Relaxed structures: In0.3125Ga0.6875As0.1875P0.8125/GaAs0.9375P0.0625 on GaAs(001)

Each layer is strained to the substrate's lattice, and an alloy is one quasirandom cell.

A superlattice of the two layers (As27Ga39In9P21), relaxed in r2SCAN:
96
Lattice="7.9917 0 0 0 7.9917 0 0 0 33.6235" pbc="T T T"
Ga 0.081 4.007 0.736
In 3.921 4.01 0.73
In 0.028 7.981 0.758
In 3.97 7.968 0.764
As 6.086 4.083 2.136
P 5.995 7.896 2.235
P 1.998 0.004 2.329
P 1.91 3.992 2.266
Ga 1.985 1.998 3.622
In 5.998 1.981 3.637
Ga 1.98 5.994 3.608
Ga 6.01 6.011 3.61
P 4.004 5.991 4.914
P 7.983 6.008 4.936
P 0.1 1.988 5.031
P 3.891 1.995 5.032
Ga 0.042 4.02 6.25
Ga 3.954 4.029 6.264
Ga 0.006 7.972 6.296
Ga 3.992 7.954 6.31
As 6.004 3.984 7.626
P 1.989 4.092 7.568
P 1.979 7.895 7.587
P 6.021 0.007 7.652
Ga 1.938 5.987 8.94
In 1.985 2.003 8.995
Ga 6.019 1.97 9.044
Ga 6.058 6.019 8.991
P 0.031 5.921 10.349
As 3.971 6.009 10.263
P 4.087 1.972 10.383
P 7.915 2.077 10.468
Ga 0.039 4.034 11.806
In 3.949 3.991 11.858
In 0.01 7.957 11.869
In 3.977 7.983 11.919
P 1.885 3.994 13.326
As 6.097 4.11 13.275
P 1.977 0.01 13.447
P 6.003 7.878 13.382
Ga 1.953 2.025 14.714
In 6.012 1.987 14.742
Ga 1.965 5.975 14.698
Ga 6.007 6.01 14.772
P 3.969 5.976 16.032
P 3.878 2.019 16.096
P 0.011 5.996 16.078
P 0.097 2.001 16.16
Ga 0.019 4.016 17.412
Ga 3.962 4.012 17.392
Ga 0.031 7.976 17.411
Ga 3.951 7.98 17.36
As 5.978 0.003 18.757
As 1.995 4.017 18.834
As 5.983 3.996 18.777
As 2.004 7.973 18.832
Ga 1.995 1.999 20.208
Ga 5.991 1.995 20.185
Ga 2 5.995 20.244
Ga 5.986 5.999 20.179
As 3.999 1.999 21.601
As 7.984 1.998 21.616
As 4.009 5.995 21.614
As 7.974 5.996 21.607
Ga 4 0.003 23.007
Ga 4 3.994 23.008
Ga 7.985 4.006 23.023
Ga 7.986 7.984 23.021
As 2.008 4.006 24.419
As 5.982 4.005 24.426
As 2.007 7.982 24.415
As 5.984 7.984 24.422
Ga 2.005 1.995 25.806
Ga 5.989 1.996 25.805
Ga 2.049 5.998 25.848
Ga 5.945 5.997 25.847
As 4.001 1.989 27.215
As 7.99 1.997 27.194
P 4 6.003 27.218
As 7.991 5.995 27.197
Ga 7.987 0 28.594
Ga 0 3.995 28.591
Ga 4.002 4.039 28.56
Ga 4.007 7.948 28.603
As 1.985 0.001 29.988
As 2.006 3.994 29.966
As 5.993 4.001 29.985
As 6.015 7.983 30.029
Ga 1.994 2.006 31.39
Ga 6.01 2.018 31.416
Ga 1.983 5.986 31.364
Ga 6.027 5.97 31.426
As 3.975 5.999 32.728
As 3.99 1.986 32.766
As 0.021 2.083 32.845
As 0.043 5.908 32.831
